Relaxed structures from a DFT study of a Si dangling bond (backed by two Si and one O) near the interface of SiO2 on Si(001)

They can include metastable forms and reference structures, such as a clean host or a free molecule. Learned potentials proposed many of the starting structures, and made any amorphous part.

A reaction's end (H7O86SSi166, net moment 1 μB), relaxed in HSE06:
260
Lattice="12.1738 0 0 0 12.1738 0 -0.3008 0.1299 29.8115" pbc="T T T"
O 0.964 8.33 0.026
O 5.979 6.079 0.129
Si 9.365 11.258 0.137
O 3.815 1.374 0.244
Si 2.458 8.955 0.41
O 10.429 10.109 0.509
Si 2.262 0.923 0.557
Si 4.49 5.559 0.647
Si 11.724 7.683 0.647
Si 5.289 1.917 0.721
Si 7.462 6.629 0.696
Si 7.125 10.568 0.655
Si 11.907 3.907 0.756
Si 9.562 3.294 0.919
O 9.872 0.324 1.023
Si 2.325 10.981 1.693
Si 3.52 7.345 1.827
Si 6.116 0.077 1.942
Si 10.913 9.433 1.941
Si 1.118 2.432 1.964
Si 12.104 5.871 1.992
Si 7.205 8.594 1.956
Si 4.822 3.739 2.078
Si 8.418 4.975 2.053
Si 9.661 1.402 2.236
Si 5.324 8.008 3.248
Si 0.523 10.412 3.175
Si 4.176 11.554 3.152
Si 2.923 3.138 3.321
Si 1.771 6.639 3.261
Si 9.046 9.089 3.344
Si 7.808 0.685 3.446
Si 6.647 4.281 3.415
Si 10.255 5.555 3.396
Si 11.587 1.777 3.457
Si 1.133 8.543 4.545
Si 3.549 1.214 4.56
Si 5.995 6.176 4.638
Si 4.754 9.801 4.633
Si 10.884 3.675 4.692
Si 2.369 4.915 4.721
Si 8.448 10.958 4.675
Si -0.044 12.103 4.726
Si 7.209 2.479 4.792
Si 9.66 7.34 4.766
Si 1.786 0.601 6.013
Si 5.335 1.824 6.014
Si 0.528 4.301 6.042
Si 4.21 5.52 6.031
Si 11.532 7.965 6.017
Si 2.935 9.15 5.971
Si 6.601 10.361 6.008
Si 10.268 11.55 6.046
Si 9.074 3.064 6.073
Si 7.804 6.729 6.05
Si 9.678 1.221 7.393
Si 1.148 2.446 7.355
Si 4.778 3.664 7.369
Si 8.431 4.895 7.395
Si -0.064 6.129 7.382
Si 3.578 7.345 7.363
Si 7.214 8.552 7.398
Si 10.889 9.749 7.411
Si 2.362 10.958 7.375
Si 5.993 12.187 7.37
Si 7.83 0.627 8.722
Si 11.506 1.846 8.732
Si 2.959 3.065 8.724
Si 6.606 4.252 8.734
Si 10.272 5.511 8.723
Si 1.769 6.718 8.728
Si 5.4 7.925 8.746
Si 4.18 11.562 8.734
Si 9.053 9.136 8.756
Si 0.536 10.383 8.75
Si 3.568 1.234 10.074
Si 7.237 2.445 10.098
Si 10.889 3.683 10.078
Si 2.373 4.887 10.085
Si 5.993 6.072 10.096
Si 9.651 7.293 10.106
Si 1.146 8.536 10.074
Si 4.799 9.75 10.091
Si 8.448 10.987 10.083
Si -0.061 12.216 10.107
Si 5.394 1.836 11.426
Si 9.066 3.082 11.448
Si 0.553 4.277 11.43
Si 11.504 7.895 11.422
Si 2.972 9.13 11.424
Si 6.621 10.38 11.433
Si 10.269 11.618 11.44
Si 1.764 0.643 11.469
Si 4.178 5.474 11.478
Si 7.827 6.65 11.457
Si 7.199 8.512 12.726
Si 10.887 9.744 12.709
Si 9.673 1.279 12.817
Si 1.162 2.485 12.826
Si 4.808 3.632 12.822
Si -0.04 6.078 12.803
Si 3.538 7.317 12.809
Si 2.393 10.955 12.767
Si 6.005 12.208 12.796
Si 8.455 4.853 12.882
Si 9.042 9.127 14.005
Si 0.555 10.286 14.048
Si 7.81 0.711 14.149
Si 5.383 7.943 14.103
Si 11.51 1.877 14.18
Si 3.003 3.03 14.208
Si 6.593 4.226 14.236
Si 10.352 5.462 14.186
Si 1.753 6.669 14.219
Si 4.199 11.564 14.16
Si 8.427 10.968 15.3
Si 9.73 7.385 15.397
Si -0.037 12.122 15.351
Si 5.982 6.159 15.461
Si 1.102 8.516 15.531
Si 4.816 9.723 15.511
Si 3.54 1.17 15.57
Si 10.934 3.65 15.639
Si 2.502 4.876 15.585
Si 7.146 2.403 15.7
Si 7.963 6.549 16.62
Si 10.33 11.341 16.551
Si 6.632 10.599 16.716
Si 1.802 0.105 16.783
Si 11.294 8.401 16.829
Si 2.877 9.346 16.797
Si 8.893 3.478 16.873
Si 0.68 4.297 16.916
O 8.347 5.008 16.896
Si 5.231 1.839 16.99
Si 4.304 5.595 16.986
O 10.781 9.903 17.16
H 6.155 11.961 17.155
O 2.385 10.828 17.258
O 0.408 5.744 17.61
H 4.795 4.383 17.712
S 10.049 0.608 18.059
O 7.894 7.309 18.059
O 7.159 9.86 18.074
O 1.332 0.748 18.198
O 1.011 3.311 18.171
O 3.129 8.459 18.163
O 11.355 7.813 18.35
H 8.804 0.267 18.431
O 8.998 3.216 18.485
Si 4.168 7.3 18.645
Si 11.697 6.32 18.828
Si 7.133 8.463 18.872
O 10.357 5.448 18.955
O 5.584 8.021 18.991
Si 1.536 2.082 19.068
Si 4.561 1.497 19.248
O 3.115 2.252 19.393
Si 9.59 4.2 19.621
O 4.374 12.128 19.777
O 3.701 6.702 20.104
O 5.611 2.231 20.24
O 0.359 6.316 20.188
O 7.891 8.702 20.272
O 0.676 1.941 20.425
O 10.651 3.368 20.469
O 8.412 4.785 20.524
H 2.195 11.047 20.505
O 6.036 5.741 20.87
H 2.37 7.936 21.023
Si 3.505 11.453 21.004
O 7.955 1.442 21.118
O 8.66 11.12 21.135
O 10.531 0.852 21.242
Si 11.452 2.187 21.188
Si 4.644 6.364 21.4
Si 6.536 2.069 21.555
Si 7.253 4.981 21.602
Si 8.124 9.654 21.561
Si 9.047 0.402 21.705
Si 0.509 6.954 21.659
O 1.699 8.04 21.702
O 4.253 10.172 21.651
O 11.312 7.684 22.074
O 3.339 0.388 22.175
O 6.77 3.544 22.167
O 4.949 7.725 22.199
O 3.926 5.252 22.318
O 6.716 9.751 22.323
O 9.209 9.071 22.579
Si 5.204 9.271 22.582
O 5.827 1.127 22.671
O 11.738 2.699 22.693
O 0.755 5.706 22.654
O 7.726 5.889 22.856
Si 4.293 1.165 23.213
O 3.84 2.708 23.188
O 9.927 4.606 23.201
O 8.952 0.466 23.32
Si 10.401 8.254 23.261
Si 3.816 4.255 23.588
Si 10.951 3.529 23.833
Si 8.941 5.679 23.902
O 9.746 7.053 24.134
Si 1.026 5.321 24.189
O 4.959 9.444 24.182
O 2.407 4.523 24.311
O 11.3 9.155 24.264
O 11.259 0.262 24.489
Si 9.799 0.935 24.606
O 4.193 0.464 24.674
O 10.032 2.527 24.698
O -0.143 4.331 24.728
O 5 4.545 24.659
O 1.652 12.019 24.972
O 1.081 6.672 25.052
O 4.796 7.076 25.151
O 8.415 5.117 25.311
Si 5.415 8.536 25.45
O 7.038 8.529 25.612
Si 0.184 12.182 25.63
Si 3.045 0.116 25.761
O 9.047 0.484 25.937
Si 4.929 5.633 25.854
Si 11.169 9.394 25.868
O 9.575 9.433 26.11
O 11.9 10.776 26.326
Si 1.098 7.384 26.498
O 2.248 8.521 26.506
O 0.292 1.336 26.594
Si 8.059 9.277 26.631
O 2.886 1.405 26.735
O 6.271 5.734 26.733
O 11.857 8.16 26.678
O 3.262 11.017 26.724
Si 7.739 5.071 26.768
O 3.668 5.258 26.77
O 7.453 10.764 26.838
O 4.794 9.013 26.87
O 7.443 3.553 27.21
Si 8.269 12.106 27.215
Si 3.296 9.494 27.253
Si 1.544 1.941 27.473
O 1.745 3.56 27.632
O 1.381 6.214 27.601
O 7.262 1.038 27.799
Si 2.475 5.016 27.819
O 8.703 5.872 27.797
O 8.157 8.467 28.023
Si 7.277 2.522 28.433
O 9.316 11.729 28.384
Si 8.726 7.161 28.808
O 2.998 9.396 28.843
O 1.274 1.224 28.901
H -0.172 4.266 29.157
H 6.041 10.478 29.223
O 5.887 2.61 29.27
O 3.167 5.169 29.277
O 10.253 7.431 29.342
O 8.55 2.816 29.373
